Relaxed structures from a DFT study of CHCHCHC adsorbed on Ru/Si-terminated CsCl-type RuSi(110)

They can include metastable forms and reference structures, such as a clean host or a free molecule. Learned potentials proposed many of the starting structures, and made any amorphous part.

A slab (C4H3Ru32Si32), relaxed in rev-vdW-DF2 with the first 32 atoms held:
71
Lattice="10.1525 0 0 -3.3842 9.5719 0 0 0 22.5" pbc="T T F"
Ru 0.846 1.196 6
Si 3.384 1.196 6
Ru 5.922 1.196 6
Si 8.46 1.196 6
Si 0 3.59 6
Ru 2.538 3.59 6
Si 5.076 3.59 6
Ru 7.614 3.59 6
Ru -0.846 5.982 6
Si 1.692 5.982 6
Ru 4.23 5.982 6
Si 6.768 5.982 6
Si -1.692 8.375 6
Ru 0.846 8.375 6
Si 3.384 8.375 6
Ru 5.922 8.375 6
Si 0 0 8.072
Ru 2.538 0 8.072
Si 5.076 0 8.072
Ru 7.614 0 8.072
Ru -0.846 2.393 8.072
Si 1.692 2.393 8.072
Ru 4.23 2.393 8.072
Si 6.768 2.393 8.072
Si -1.692 4.786 8.072
Ru 0.846 4.786 8.072
Si 3.384 4.786 8.072
Ru 5.922 4.786 8.072
Ru -2.538 7.179 8.072
Si 0 7.179 8.072
Ru 2.538 7.179 8.072
Si 5.076 7.179 8.072
Ru 0.856 1.2 10.079
Ru 5.936 1.187 10.086
Ru 2.546 3.595 10.144
Ru 7.607 3.602 10.092
Ru -0.864 6.011 10.072
Ru 0.863 8.372 10.105
Ru 5.924 8.368 10.076
Si 3.379 1.184 10.157
Si 8.476 1.192 10.171
Si -0.024 3.583 10.152
Si 5.077 3.568 10.181
Si 1.644 6.011 10.18
Ru 4.23 5.97 10.161
Si 6.778 5.98 10.185
Si -1.697 8.377 10.174
Si 3.38 8.378 10.186
Ru 2.55 0.014 12.11
Ru -0.808 2.388 12.119
Ru 0.705 4.776 12.104
Ru 7.595 7.197 12.128
Ru 4.269 9.568 12.111
Ru 4.335 2.333 12.175
Si 6.867 2.338 12.238
Ru 5.996 4.699 12.183
Si 3.056 4.909 12.182
Si 0.002 7.185 12.239
Ru 2.548 7.249 12.193
Si 0.025 0.018 12.27
Si 5.081 0.028 12.308
Si 1.723 2.4 12.276
Si 5.116 7.157 12.268
Si 8.41 4.748 12.385
C 4.255 4.083 13.27
C 3.849 7.049 13.965
C 4.961 4.759 14.29
H 3.725 7.989 14.516
C 4.577 6.108 14.681
H 5.581 4.204 15.002
H 4.965 6.427 15.657

A slab (C4H3Ru32Si32), relaxed in rev-vdW-DF2 with the first 32 atoms held:
71
Lattice="10.1525 0 0 -3.3842 9.5719 0 0 0 22.5" pbc="T T F"
Ru 0.846 1.196 6
Si 3.384 1.196 6
Ru 5.922 1.196 6
Si 8.46 1.196 6
Si 0 3.59 6
Ru 2.538 3.59 6
Si 5.076 3.59 6
Ru 7.614 3.59 6
Ru -0.846 5.982 6
Si 1.692 5.982 6
Ru 4.23 5.982 6
Si 6.768 5.982 6
Si -1.692 8.375 6
Ru 0.846 8.375 6
Si 3.384 8.375 6
Ru 5.922 8.375 6
Si 0 0 8.072
Ru 2.538 0 8.072
Si 5.076 0 8.072
Ru 7.614 0 8.072
Ru -0.846 2.393 8.072
Si 1.692 2.393 8.072
Ru 4.23 2.393 8.072
Si 6.768 2.393 8.072
Si -1.692 4.786 8.072
Ru 0.846 4.786 8.072
Si 3.384 4.786 8.072
Ru 5.922 4.786 8.072
Ru -2.538 7.179 8.072
Si 0 7.179 8.072
Ru 2.538 7.179 8.072
Si 5.076 7.179 8.072
Ru 0.827 1.208 10.12
Ru 5.964 1.198 10.149
Ru 2.531 3.587 10.079
Ru -0.853 5.949 10.139
Si 1.696 5.998 10.14
Ru 4.203 5.998 10.067
Si 6.735 6.011 10.144
Ru 0.847 8.372 10.069
Ru 5.908 8.383 10.072
Si 3.403 1.19 10.16
Si 8.466 1.187 10.182
Si 0.02 3.599 10.175
Si 5.041 3.605 10.153
Ru 7.656 3.554 10.223
Si -1.683 8.372 10.155
Si 3.389 8.38 10.17
Ru 4.224 2.387 12.112
Ru 5.811 4.863 12.101
Ru 2.501 7.193 12.104
Ru 7.596 7.216 12.099
Ru -0.801 9.526 12.108
Si 1.807 2.302 12.23
Ru 0.936 4.726 12.153
Ru 4.362 9.507 12.159
Si 1.698 9.57 12.209
Ru -0.625 2.269 12.333
Si 6.603 2.607 12.331
Si 3.35 4.765 12.333
Si 8.207 4.939 12.292
Si -0.021 7.112 12.255
Si 5.07 7.201 12.278
Si -3.276 9.509 12.278
C -0.657 4.198 13.346
C 7.658 1.746 13.603
H 7.189 0.771 13.96
C 8.77 2.075 14.449
C -0.548 3.223 14.373
H 0.316 3.24 15.046
H 9.075 1.309 15.171

A slab (C4H3Ru32Si32), relaxed in rev-vdW-DF2 with the first 32 atoms held:
71
Lattice="10.1525 0 0 -3.3842 9.5719 0 0 0 22.5" pbc="T T F"
Ru 0.846 1.196 6
Si 3.384 1.196 6
Ru 5.922 1.196 6
Si 8.46 1.196 6
Si 0 3.59 6
Ru 2.538 3.59 6
Si 5.076 3.59 6
Ru 7.614 3.59 6
Ru -0.846 5.982 6
Si 1.692 5.982 6
Ru 4.23 5.982 6
Si 6.768 5.982 6
Si -1.692 8.375 6
Ru 0.846 8.375 6
Si 3.384 8.375 6
Ru 5.922 8.375 6
Si 0 0 8.072
Ru 2.538 0 8.072
Si 5.076 0 8.072
Ru 7.614 0 8.072
Ru -0.846 2.393 8.072
Si 1.692 2.393 8.072
Ru 4.23 2.393 8.072
Si 6.768 2.393 8.072
Si -1.692 4.786 8.072
Ru 0.846 4.786 8.072
Si 3.384 4.786 8.072
Ru 5.922 4.786 8.072
Ru -2.538 7.179 8.072
Si 0 7.179 8.072
Ru 2.538 7.179 8.072
Si 5.076 7.179 8.072
Ru 0.844 1.173 10.076
Ru 2.529 3.587 10.111
Ru 7.603 3.583 10.09
Ru -0.853 5.992 10.066
Si 1.687 5.984 10.149
Ru 4.251 5.963 10.072
Ru 5.93 8.349 10.065
Ru 0.843 8.4 10.145
Si 3.366 1.212 10.204
Ru 5.874 1.217 10.192
Si 8.481 1.206 10.164
Si -0.005 3.582 10.187
Si 5.081 3.589 10.178
Si 6.767 5.978 10.174
Si -1.7 8.365 10.161
Si 3.426 8.357 10.159
Ru 9.286 2.413 12.135
Ru 5.915 4.765 12.127
Ru 0.801 4.854 12.101
Ru 2.595 7.107 12.096
Ru -2.53 7.176 12.109
Ru 4.344 9.57 12.102
Ru 2.439 0.058 12.173
Si 3.381 4.811 12.191
Si 8.451 4.803 12.223
Si 0.019 7.223 12.239
Si 5.109 7.183 12.234
Si 0.028 0.08 12.333
Ru 4.063 2.444 12.285
Si 6.733 2.367 12.289
Si 1.976 9.389 12.272
Si 1.586 2.513 12.505
C 4.147 0.669 13.297
C 2.796 2.794 14.093
C 3.283 0.455 14.398
H 2.592 3.759 14.57
C 2.68 1.643 14.884
H -0.092 9.104 14.985
H 2.169 1.662 15.853

A slab (C4H3Ru32Si32), relaxed in rev-vdW-DF2 with the first 32 atoms held:
71
Lattice="10.1525 0 0 -3.3842 9.5719 0 0 0 22.5" pbc="T T F"
Ru 0.846 1.196 6
Si 3.384 1.196 6
Ru 5.922 1.196 6
Si 8.46 1.196 6
Si 0 3.59 6
Ru 2.538 3.59 6
Si 5.076 3.59 6
Ru 7.614 3.59 6
Ru -0.846 5.982 6
Si 1.692 5.982 6
Ru 4.23 5.982 6
Si 6.768 5.982 6
Si -1.692 8.375 6
Ru 0.846 8.375 6
Si 3.384 8.375 6
Ru 5.922 8.375 6
Si 0 0 8.072
Ru 2.538 0 8.072
Si 5.076 0 8.072
Ru 7.614 0 8.072
Ru -0.846 2.393 8.072
Si 1.692 2.393 8.072
Ru 4.23 2.393 8.072
Si 6.768 2.393 8.072
Si -1.692 4.786 8.072
Ru 0.846 4.786 8.072
Si 3.384 4.786 8.072
Ru 5.922 4.786 8.072
Ru -2.538 7.179 8.072
Si 0 7.179 8.072
Ru 2.538 7.179 8.072
Si 5.076 7.179 8.072
Ru 0.846 1.184 10.079
Ru 5.941 1.19 10.112
Ru 2.52 3.595 10.075
Si 5.046 3.609 10.149
Ru -0.864 5.939 10.145
Ru 4.2 5.996 10.066
Ru 0.842 8.354 10.076
Ru 5.904 8.381 10.082
Si 3.401 1.18 10.153
Si 8.487 1.196 10.226
Ru 7.638 3.541 10.23
Si 0.023 3.6 10.18
Si 1.696 5.999 10.15
Si 6.732 6.013 10.152
Si -1.675 8.372 10.163
Si 3.395 8.39 10.185
Ru 4.213 2.394 12.088
Ru 5.801 4.87 12.105
Ru 2.519 7.198 12.114
Ru 7.591 7.221 12.107
Ru -0.789 9.534 12.116
Si 5.112 0.023 12.229
Ru 7.693 0.044 12.184
Ru -0.541 2.28 12.248
Si 1.818 2.328 12.232
Ru 0.926 4.748 12.175
Si -3.296 9.513 12.244
Si 6.589 2.56 12.342
Si 3.334 4.765 12.325
Si 8.204 4.927 12.277
Si -0.021 7.12 12.26
Si 5.063 7.276 12.293
C -0.7 4.124 13.331
C 7.36 1.675 13.78
C -0.65 3.104 14.321
C 8.638 1.972 14.387
H 6.666 1.159 14.46
H 0.224 3.061 14.98
H 8.97 1.23 15.127

A slab (C4H3Ru32Si32), relaxed in rev-vdW-DF2 with the first 32 atoms held:
71
Lattice="10.1525 0 0 -3.3842 9.5719 0 0 0 22.5" pbc="T T F"
Ru 0.846 1.196 6
Si 3.384 1.196 6
Ru 5.922 1.196 6
Si 8.46 1.196 6
Si 0 3.59 6
Ru 2.538 3.59 6
Si 5.076 3.59 6
Ru 7.614 3.59 6
Ru -0.846 5.982 6
Si 1.692 5.982 6
Ru 4.23 5.982 6
Si 6.768 5.982 6
Si -1.692 8.375 6
Ru 0.846 8.375 6
Si 3.384 8.375 6
Ru 5.922 8.375 6
Si 0 0 8.072
Ru 2.538 0 8.072
Si 5.076 0 8.072
Ru 7.614 0 8.072
Ru -0.846 2.393 8.072
Si 1.692 2.393 8.072
Ru 4.23 2.393 8.072
Si 6.768 2.393 8.072
Si -1.692 4.786 8.072
Ru 0.846 4.786 8.072
Si 3.384 4.786 8.072
Ru 5.922 4.786 8.072
Ru -2.538 7.179 8.072
Si 0 7.179 8.072
Ru 2.538 7.179 8.072
Si 5.076 7.179 8.072
Ru 0.838 1.203 10.091
Ru 5.958 1.221 10.067
Ru 2.539 3.582 10.099
Ru 7.615 3.612 10.073
Ru -0.843 5.978 10.081
Ru 4.209 5.985 10.103
Ru 0.858 8.373 10.095
Ru 5.907 8.379 10.085
Si 3.407 1.179 10.223
Si 8.476 1.204 10.181
Si -0.001 3.595 10.164
Si 5.061 3.583 10.186
Si 1.693 5.971 10.197
Si 6.768 5.979 10.164
Si -1.702 8.369 10.155
Si 3.353 8.375 10.237
Ru 9.285 2.436 12.108
Ru 0.828 4.769 12.125
Ru 5.922 4.786 12.118
Ru 7.615 7.164 12.109
Ru -0.889 9.542 12.129
Si 1.687 2.374 12.239
Ru 4.185 2.422 12.152
Si 6.796 2.496 12.192
Si -0.035 7.129 12.176
Ru 2.568 7.162 12.19
Si 5.109 7.172 12.185
Ru 4.33 9.535 12.157
Si 3.367 4.761 12.285
Si 8.454 4.798 12.284
Si -3.381 9.569 12.294
Si 1.314 9.329 12.924
C 6.066 1.056 13.186
C 6.938 0.522 14.214
C 2.057 8.174 14.208
H 7.705 1.123 14.711
C 3.206 8.803 14.723
H 1.586 7.38 14.791
H 3.769 8.386 15.567
